Relaxed structures: P63/mmc SrAgP(0001) on P-3m1 HfSe2(0001)

6 cells of SrAgP(0001) on 8 of HfSe2(0001), with [01-10] along [11-20]; the film is strained by −1.3% and −1.3% in the plane and +1.1% along its normal. The learned potential PET-MAD placed the film on the substrate, for up to three pairs of terminations. DFT then relaxed up to 6 Å on each side of the interface, with the rest of the substrate held and the rest of the film rigid, and the same atoms of each slab alone.

The interface (36 Ag, 32 Hf, 36 P, 64 Se and 36 Sr atoms), relaxed in r2SCAN+rVV10:
204
Lattice="7.5095 0 0 0 13.0069 0 0 0 64" pbc="T T F"
Se 1.875 1.083 7.702
Se 5.63 1.083 7.702
Se 3.752 4.334 7.702
Se 7.507 4.334 7.702
Se 1.875 7.586 7.702
Se 5.63 7.586 7.702
Se 3.752 10.838 7.702
Se 7.507 10.838 7.702
Hf 1.873 3.245 9.256
Hf 5.628 3.245 9.256
Hf 3.751 6.497 9.256
Hf 7.505 6.497 9.256
Hf 1.873 9.749 9.256
Hf 5.628 9.749 9.256
Hf 3.751 13.001 9.256
Hf 7.505 13.001 9.256
Se 3.753 2.17 10.807
Se 7.508 2.17 10.807
Se 1.876 5.422 10.807
Se 5.631 5.422 10.807
Se 3.753 8.673 10.807
Se 7.508 8.673 10.807
Se 1.876 11.925 10.807
Se 5.631 11.925 10.807
Se 1.877 1.084 13.914
Se 5.632 1.084 13.914
Se 0 4.336 13.914
Se 3.755 4.336 13.914
Se 1.877 7.587 13.914
Se 5.632 7.587 13.914
Se 0 10.839 13.914
Se 3.755 10.839 13.914
Hf 0 0 15.469
Hf 3.755 0 15.469
Hf 1.877 3.252 15.469
Hf 5.632 3.252 15.469
Hf 0 6.503 15.469
Hf 3.755 6.503 15.469
Hf 1.877 9.755 15.469
Hf 5.632 9.755 15.469
Se 0 2.168 17.024
Se 3.755 2.168 17.024
Se 1.877 5.42 17.024
Se 5.632 5.42 17.024
Se 0 8.671 17.024
Se 3.755 8.671 17.024
Se 1.877 11.923 17.024
Se 5.632 11.923 17.024
Se 1.877 1.084 20.104
Se 5.632 1.084 20.104
Se 0 4.336 20.104
Se 3.755 4.336 20.104
Se 1.877 7.587 20.104
Se 5.632 7.587 20.104
Se 0 10.839 20.104
Se 3.755 10.839 20.104
Hf 0 0 21.659
Hf 3.755 0 21.659
Hf 1.877 3.252 21.659
Hf 5.632 3.252 21.659
Hf 0 6.503 21.659
Hf 3.755 6.503 21.659
Hf 1.877 9.755 21.659
Hf 5.632 9.755 21.659
Se 0 2.168 23.214
Se 3.755 2.168 23.214
Se 1.877 5.42 23.214
Se 5.632 5.42 23.214
Se 0 8.671 23.214
Se 3.755 8.671 23.214
Se 1.877 11.923 23.214
Se 5.632 11.923 23.214
Se 3.763 4.327 26.206
Se 0.008 4.389 26.215
Se 1.872 1.022 26.255
Se 5.655 1.019 26.255
Se 1.88 7.597 26.303
Se 5.649 7.597 26.305
Se 0.009 10.812 26.34
Se 3.766 10.751 26.329
Hf 1.836 3.257 27.722
Hf 5.688 3.252 27.719
Hf 3.763 6.458 27.767
Hf 3.762 12.945 27.774
Hf 0.011 0.02 27.861
Hf 0.011 6.546 27.858
Hf 1.851 9.743 27.897
Hf 5.679 9.742 27.898
Se 3.761 2.198 29.218
Se 0.009 2.208 29.385
Se 1.885 5.379 29.397
Se 5.642 5.372 29.396
Se 3.77 8.6 29.469
Se 0.012 8.66 29.506
Se 1.894 11.953 29.474
Se 5.632 11.962 29.48
Sr 3.778 6.314 31.779
Sr 3.779 10.677 31.764
Sr 3.796 1.914 32.09
Ag 1.058 1.954 33.631
Ag 1.083 6.298 33.559
Ag 1.086 10.615 33.565
P 2.457 8.463 33.722
P 2.45 4.133 33.768
Ag 4.97 8.466 33.785
P 2.444 12.776 33.803
Ag 4.982 4.154 33.858
Ag 4.984 12.756 33.898
P 6.168 6.308 34.007
P 6.173 10.609 34.005
P 6.153 1.954 34.103
Sr 7.48 8.456 35.836
Sr 3.638 1.96 35.933
Sr 7.486 4.14 35.856
Sr 3.639 6.305 35.879
Sr 3.638 10.602 35.887
Sr 7.491 12.776 35.865
P 1.175 1.953 38.003
Ag 6.181 1.953 38.003
Ag 2.427 4.121 38.003
P 4.93 4.121 38.003
P 1.175 6.289 38.003
Ag 6.181 6.289 38.003
Ag 2.427 8.457 38.003
P 4.93 8.457 38.003
P 1.175 10.625 38.003
Ag 6.181 10.625 38.003
Ag 2.427 12.792 38.003
P 4.93 12.792 38.003
Sr 3.678 1.953 40.089
Sr 7.433 4.121 40.089
Sr 3.678 6.289 40.089
Sr 7.433 8.457 40.089
Sr 3.678 10.625 40.089
Sr 7.433 12.792 40.089
Ag 1.175 1.953 42.175
P 6.181 1.953 42.175
P 2.427 4.121 42.175
Ag 4.93 4.121 42.175
Ag 1.175 6.289 42.175
P 6.181 6.289 42.175
P 2.427 8.457 42.175
Ag 4.93 8.457 42.175
Ag 1.175 10.625 42.175
P 6.181 10.625 42.175
P 2.427 12.792 42.175
Ag 4.93 12.792 42.175
Sr 3.678 1.953 44.261
Sr 7.433 4.121 44.261
Sr 3.678 6.289 44.261
Sr 7.433 8.457 44.261
Sr 3.678 10.625 44.261
Sr 7.433 12.792 44.261
P 1.175 1.953 46.346
Ag 6.181 1.953 46.346
Ag 2.427 4.121 46.346
P 4.93 4.121 46.346
P 1.175 6.289 46.346
Ag 6.181 6.289 46.346
Ag 2.427 8.457 46.346
P 4.93 8.457 46.346
P 1.175 10.625 46.346
Ag 6.181 10.625 46.346
Ag 2.427 12.792 46.346
P 4.93 12.792 46.346
Sr 3.678 1.953 48.432
Sr 7.433 4.121 48.432
Sr 3.678 6.289 48.432
Sr 7.433 8.457 48.432
Sr 3.678 10.625 48.432
Sr 7.433 12.792 48.432
Ag 1.175 1.953 50.518
P 6.181 1.953 50.518
P 2.427 4.121 50.518
Ag 4.93 4.121 50.518
Ag 1.175 6.289 50.518
P 6.181 6.289 50.518
P 2.427 8.457 50.518
Ag 4.93 8.457 50.518
Ag 1.175 10.625 50.518
P 6.181 10.625 50.518
P 2.427 12.792 50.518
Ag 4.93 12.792 50.518
Sr 3.623 1.952 52.62
Sr 7.476 4.12 52.574
Sr 3.623 6.288 52.62
Sr 7.476 8.456 52.574
Sr 3.623 10.624 52.62
Sr 7.476 12.791 52.574
P 4.958 4.123 54.422
P 4.958 8.459 54.422
P 4.958 12.794 54.422
Ag 6.091 1.954 54.598
Ag 6.091 6.29 54.598
Ag 6.091 10.625 54.598
P 1.173 1.953 54.828
P 1.173 6.289 54.828
P 1.173 10.625 54.828
Ag 2.552 4.118 54.9
Ag 2.552 8.454 54.9
Ag 2.552 12.79 54.9
Sr 7.308 4.125 56.374
Sr 7.308 8.46 56.374
Sr 7.308 12.796 56.374

The strained slab of P63/mmc SrAgP(0001) alone (36 Ag, 36 P and 36 Sr atoms), relaxed in r2SCAN+rVV10:
108
Lattice="7.5095 0 0 0 13.0069 0 0 0 38.4" pbc="T T F"
Sr 3.811 1.944 7.082
Sr 3.811 6.28 7.082
Sr 3.811 10.616 7.082
Ag 1.063 1.943 8.57
P 2.437 4.112 8.582
Ag 1.063 6.279 8.57
P 2.437 8.447 8.582
Ag 1.063 10.614 8.57
P 2.437 12.783 8.582
Ag 5.023 4.112 8.869
Ag 5.023 8.448 8.869
Ag 5.023 12.784 8.869
P 6.156 1.944 8.998
P 6.156 6.28 8.998
P 6.156 10.616 8.998
Sr 7.489 4.112 10.827
Sr 7.489 8.447 10.827
Sr 7.489 12.783 10.827
Sr 3.649 1.944 10.891
Sr 3.649 6.28 10.892
Sr 3.649 10.615 10.891
P 1.184 1.944 12.943
Ag 6.19 1.944 12.943
Ag 2.435 4.112 12.943
P 4.938 4.112 12.943
P 1.184 6.279 12.943
Ag 6.19 6.279 12.943
Ag 2.435 8.447 12.943
P 4.938 8.447 12.943
P 1.184 10.615 12.943
Ag 6.19 10.615 12.943
Ag 2.435 12.783 12.943
P 4.938 12.783 12.943
Sr 3.687 1.944 15.029
Sr 7.441 4.112 15.029
Sr 3.687 6.279 15.029
Sr 7.441 8.447 15.029
Sr 3.687 10.615 15.029
Sr 7.441 12.783 15.029
Ag 1.184 1.944 17.114
P 6.19 1.944 17.114
P 2.435 4.112 17.114
Ag 4.938 4.112 17.114
Ag 1.184 6.279 17.114
P 6.19 6.279 17.114
P 2.435 8.447 17.114
Ag 4.938 8.447 17.114
Ag 1.184 10.615 17.114
P 6.19 10.615 17.114
P 2.435 12.783 17.114
Ag 4.938 12.783 17.114
Sr 3.687 1.944 19.2
Sr 7.441 4.112 19.2
Sr 3.687 6.279 19.2
Sr 7.441 8.447 19.2
Sr 3.687 10.615 19.2
Sr 7.441 12.783 19.2
P 1.184 1.944 21.286
Ag 6.19 1.944 21.286
Ag 2.435 4.112 21.286
P 4.938 4.112 21.286
P 1.184 6.279 21.286
Ag 6.19 6.279 21.286
Ag 2.435 8.447 21.286
P 4.938 8.447 21.286
P 1.184 10.615 21.286
Ag 6.19 10.615 21.286
Ag 2.435 12.783 21.286
P 4.938 12.783 21.286
Sr 3.687 1.944 23.371
Sr 7.441 4.112 23.371
Sr 3.687 6.279 23.371
Sr 7.441 8.447 23.371
Sr 3.687 10.615 23.371
Sr 7.441 12.783 23.371
Ag 1.184 1.944 25.457
P 6.19 1.944 25.457
P 2.435 4.112 25.457
Ag 4.938 4.112 25.457
Ag 1.184 6.279 25.457
P 6.19 6.279 25.457
P 2.435 8.447 25.457
Ag 4.938 8.447 25.457
Ag 1.184 10.615 25.457
P 6.19 10.615 25.457
P 2.435 12.783 25.457
Ag 4.938 12.783 25.457
Sr 7.484 4.111 27.514
Sr 7.484 8.446 27.514
Sr 7.484 12.782 27.514
Sr 3.631 1.943 27.559
Sr 3.631 6.279 27.559
Sr 3.631 10.614 27.559
P 4.967 4.114 29.362
P 4.967 8.449 29.362
P 4.967 12.785 29.362
Ag 6.099 1.944 29.538
Ag 6.099 6.28 29.538
Ag 6.099 10.616 29.538
P 1.182 1.944 29.767
Ag 2.561 4.109 29.84
P 1.182 6.28 29.767
Ag 2.561 8.444 29.84
P 1.182 10.615 29.767
Ag 2.561 12.78 29.84
Sr 7.316 4.115 31.314
Sr 7.316 8.451 31.314
Sr 7.316 12.786 31.314

The interface (36 Ag, 32 Hf, 36 P, 64 Se and 36 Sr atoms), relaxed in r2SCAN+rVV10:
204
Lattice="7.5095 0 0 0 13.0069 0 0 0 64" pbc="T T F"
Se 1.875 1.083 7.131
Se 5.63 1.083 7.131
Se 3.752 4.334 7.131
Se 7.507 4.334 7.131
Se 1.875 7.586 7.131
Se 5.63 7.586 7.131
Se 3.752 10.838 7.131
Se 7.507 10.838 7.131
Hf 1.873 3.245 8.686
Hf 5.628 3.245 8.686
Hf 3.751 6.497 8.686
Hf 7.505 6.497 8.686
Hf 1.873 9.749 8.686
Hf 5.628 9.749 8.686
Hf 3.751 13.001 8.686
Hf 7.505 13.001 8.686
Se 3.753 2.17 10.236
Se 7.508 2.17 10.236
Se 1.876 5.422 10.236
Se 5.631 5.422 10.236
Se 3.753 8.673 10.236
Se 7.508 8.673 10.236
Se 1.876 11.925 10.236
Se 5.631 11.925 10.236
Se 1.877 1.084 13.343
Se 5.632 1.084 13.343
Se 0 4.336 13.343
Se 3.755 4.336 13.343
Se 1.877 7.587 13.343
Se 5.632 7.587 13.343
Se 0 10.839 13.343
Se 3.755 10.839 13.343
Hf 0 0 14.898
Hf 3.755 0 14.898
Hf 1.877 3.252 14.898
Hf 5.632 3.252 14.898
Hf 0 6.503 14.898
Hf 3.755 6.503 14.898
Hf 1.877 9.755 14.898
Hf 5.632 9.755 14.898
Se 0 2.168 16.453
Se 3.755 2.168 16.453
Se 1.877 5.42 16.453
Se 5.632 5.42 16.453
Se 0 8.671 16.453
Se 3.755 8.671 16.453
Se 1.877 11.923 16.453
Se 5.632 11.923 16.453
Se 1.877 1.084 19.533
Se 5.632 1.084 19.533
Se 0 4.336 19.533
Se 3.755 4.336 19.533
Se 1.877 7.587 19.533
Se 5.632 7.587 19.533
Se 0 10.839 19.533
Se 3.755 10.839 19.533
Hf 0 0 21.088
Hf 3.755 0 21.088
Hf 1.877 3.252 21.088
Hf 5.632 3.252 21.088
Hf 0 6.503 21.088
Hf 3.755 6.503 21.088
Hf 1.877 9.755 21.088
Hf 5.632 9.755 21.088
Se 0 2.168 22.643
Se 3.755 2.168 22.643
Se 1.877 5.42 22.643
Se 5.632 5.42 22.643
Se 0 8.671 22.643
Se 3.755 8.671 22.643
Se 1.877 11.923 22.643
Se 5.632 11.923 22.643
Se 5.666 1.046 25.747
Se 1.876 1.064 25.745
Se 0.018 4.308 25.697
Se 3.774 4.316 25.705
Se 1.88 7.581 25.711
Se 5.675 7.559 25.696
Se 0.02 10.83 25.732
Se 3.772 10.826 25.735
Hf 3.768 6.491 27.233
Hf 5.658 3.248 27.255
Hf 1.891 3.268 27.282
Hf 0.026 6.478 27.272
Hf 1.88 9.743 27.279
Hf 5.656 9.714 27.255
Hf 0.029 12.999 27.322
Hf 3.756 12.991 27.27
Se 3.776 2.153 28.797
Se 1.903 5.413 28.831
Se 5.656 5.415 28.831
Se 3.783 8.64 28.79
Se 0.012 2.177 28.879
Se 0.011 8.652 28.864
Se 1.901 11.898 28.873
Se 5.647 11.885 28.856
Ag 4.249 7.33 31.22
Ag 4.274 3.01 31.324
Ag 4.344 11.689 31.272
P 3.578 5.175 32.12
P 3.627 9.526 32.123
P 3.607 0.826 32.178
Sr 5.983 5.165 33.742
Sr 2.437 7.346 33.746
Sr 6.003 9.503 33.749
Sr 2.419 11.664 33.742
Sr 6.014 0.842 33.753
Sr 2.412 3.009 33.772
Ag 3.581 0.828 35.742
Ag 7.356 7.334 35.745
P 1.06 0.832 35.792
Ag 7.35 3.002 35.758
P 1.057 5.17 35.785
Ag 3.576 5.172 35.772
P 1.061 9.502 35.782
Ag 3.581 9.506 35.763
Ag 7.355 11.67 35.752
P 4.854 3.002 35.879
P 4.859 7.337 35.867
P 4.86 11.67 35.877
Sr 6.09 0.832 37.891
Sr 2.335 3 37.891
Sr 6.09 5.168 37.891
Sr 2.335 7.336 37.891
Sr 6.09 9.504 37.891
Sr 2.335 11.671 37.891
Ag 1.083 0.832 39.977
P 3.587 0.832 39.977
Ag 4.838 3 39.977
P 7.342 3 39.977
Ag 1.083 5.168 39.977
P 3.587 5.168 39.977
Ag 4.838 7.336 39.977
P 7.342 7.336 39.977
Ag 1.083 9.504 39.977
P 3.587 9.504 39.977
Ag 4.838 11.671 39.977
P 7.342 11.671 39.977
Sr 6.09 0.832 42.063
Sr 2.335 3 42.063
Sr 6.09 5.168 42.063
Sr 2.335 7.336 42.063
Sr 6.09 9.504 42.063
Sr 2.335 11.671 42.063
P 1.083 0.832 44.148
Ag 3.587 0.832 44.148
P 4.838 3 44.148
Ag 7.342 3 44.148
P 1.083 5.168 44.148
Ag 3.587 5.168 44.148
P 4.838 7.336 44.148
Ag 7.342 7.336 44.148
P 1.083 9.504 44.148
Ag 3.587 9.504 44.148
P 4.838 11.671 44.148
Ag 7.342 11.671 44.148
Sr 6.09 0.832 46.234
Sr 2.335 3 46.234
Sr 6.09 5.168 46.234
Sr 2.335 7.336 46.234
Sr 6.09 9.504 46.234
Sr 2.335 11.671 46.234
Ag 1.083 0.832 48.32
P 3.587 0.832 48.32
Ag 4.838 3 48.32
P 7.342 3 48.32
Ag 1.083 5.168 48.32
P 3.587 5.168 48.32
Ag 4.838 7.336 48.32
P 7.342 7.336 48.32
Ag 1.083 9.504 48.32
P 3.587 9.504 48.32
Ag 4.838 11.671 48.32
P 7.342 11.671 48.32
Sr 6.09 0.832 50.406
Sr 2.335 3 50.406
Sr 6.09 5.168 50.406
Sr 2.335 7.336 50.406
Sr 6.09 9.504 50.406
Sr 2.335 11.671 50.406
P 1.094 0.833 52.424
P 1.094 5.168 52.424
P 1.094 9.504 52.424
P 4.825 3.001 52.507
Ag 7.318 2.999 52.459
P 4.825 7.336 52.507
Ag 7.318 7.334 52.459
P 4.825 11.672 52.507
Ag 7.318 11.67 52.459
Ag 3.603 0.832 52.554
Ag 3.603 5.168 52.554
Ag 3.603 9.504 52.554
Sr 2.232 2.997 54.504
Sr 2.232 7.332 54.504
Sr 2.232 11.668 54.504
Sr 6.201 0.832 54.597
Sr 6.201 5.168 54.597
Sr 6.201 9.503 54.597
P 7.4 3.005 56.307
P 7.4 7.341 56.307
P 7.4 11.676 56.307
Ag 0.669 0.837 56.941
Ag 0.669 5.172 56.941
Ag 0.669 9.508 56.941

The strained slab of P63/mmc SrAgP(0001) alone (36 Ag, 36 P and 36 Sr atoms), relaxed in r2SCAN+rVV10:
108
Lattice="7.5095 0 0 0 13.0069 0 0 0 40.32" pbc="T T F"
Ag 4.449 2.983 7.399
Ag 4.447 7.319 7.399
Ag 4.448 11.654 7.399
P 3.687 0.815 8.013
P 3.687 5.151 8.013
P 3.686 9.486 8.014
Sr 2.475 2.982 9.713
Sr 2.475 7.317 9.713
Sr 2.475 11.653 9.713
Sr 5.998 0.813 9.774
Sr 5.999 5.148 9.774
Sr 5.998 9.484 9.774
P 1.083 0.813 11.757
Ag 3.592 0.814 11.8
Ag 7.383 2.981 11.765
P 1.084 5.149 11.757
Ag 3.593 5.149 11.8
Ag 7.383 7.317 11.765
P 1.083 9.485 11.758
Ag 3.593 9.485 11.799
Ag 7.383 11.652 11.765
P 4.877 2.981 11.9
P 4.877 7.317 11.9
P 4.877 11.652 11.9
Sr 6.116 0.813 13.903
Sr 2.361 2.981 13.903
Sr 6.116 5.149 13.903
Sr 2.361 7.317 13.903
Sr 6.116 9.485 13.903
Sr 2.361 11.652 13.903
Ag 1.109 0.813 15.988
P 3.612 0.813 15.988
Ag 4.864 2.981 15.988
P 7.367 2.981 15.988
Ag 1.109 5.149 15.988
P 3.612 5.149 15.988
Ag 4.864 7.317 15.988
P 7.367 7.317 15.988
Ag 1.109 9.485 15.988
P 3.612 9.485 15.988
Ag 4.864 11.652 15.988
P 7.367 11.652 15.988
Sr 6.116 0.813 18.074
Sr 2.361 2.981 18.074
Sr 6.116 5.149 18.074
Sr 2.361 7.317 18.074
Sr 6.116 9.485 18.074
Sr 2.361 11.652 18.074
P 1.109 0.813 20.16
Ag 3.612 0.813 20.16
P 4.864 2.981 20.16
Ag 7.367 2.981 20.16
P 1.109 5.149 20.16
Ag 3.612 5.149 20.16
P 4.864 7.317 20.16
Ag 7.367 7.317 20.16
P 1.109 9.485 20.16
Ag 3.612 9.485 20.16
P 4.864 11.652 20.16
Ag 7.367 11.652 20.16
Sr 6.116 0.813 22.245
Sr 2.361 2.981 22.245
Sr 6.116 5.149 22.245
Sr 2.361 7.317 22.245
Sr 6.116 9.485 22.245
Sr 2.361 11.652 22.245
Ag 1.109 0.813 24.331
P 3.612 0.813 24.331
Ag 4.864 2.981 24.331
P 7.367 2.981 24.331
Ag 1.109 5.149 24.331
P 3.612 5.149 24.331
Ag 4.864 7.317 24.331
P 7.367 7.317 24.331
Ag 1.109 9.485 24.331
P 3.612 9.485 24.331
Ag 4.864 11.652 24.331
P 7.367 11.652 24.331
Sr 6.116 0.813 26.417
Sr 2.361 2.981 26.417
Sr 6.116 5.149 26.417
Sr 2.361 7.317 26.417
Sr 6.116 9.485 26.417
Sr 2.361 11.652 26.417
P 1.12 0.814 28.435
P 1.12 5.149 28.435
P 1.12 9.485 28.435
P 4.851 2.982 28.518
Ag 7.343 2.98 28.471
P 4.851 7.317 28.518
Ag 7.343 7.315 28.471
P 4.851 11.653 28.518
Ag 7.343 11.651 28.471
Ag 3.629 0.813 28.565
Ag 3.629 5.149 28.565
Ag 3.629 9.485 28.565
Sr 2.257 2.978 30.516
Sr 2.257 7.313 30.516
Sr 2.257 11.649 30.516
Sr 6.227 0.813 30.609
Sr 6.227 5.149 30.609
Sr 6.227 9.484 30.609
P 7.426 2.986 32.318
P 7.426 7.322 32.318
P 7.426 11.657 32.318
Ag 0.695 0.818 32.953
Ag 0.695 5.153 32.953
Ag 0.695 9.489 32.953
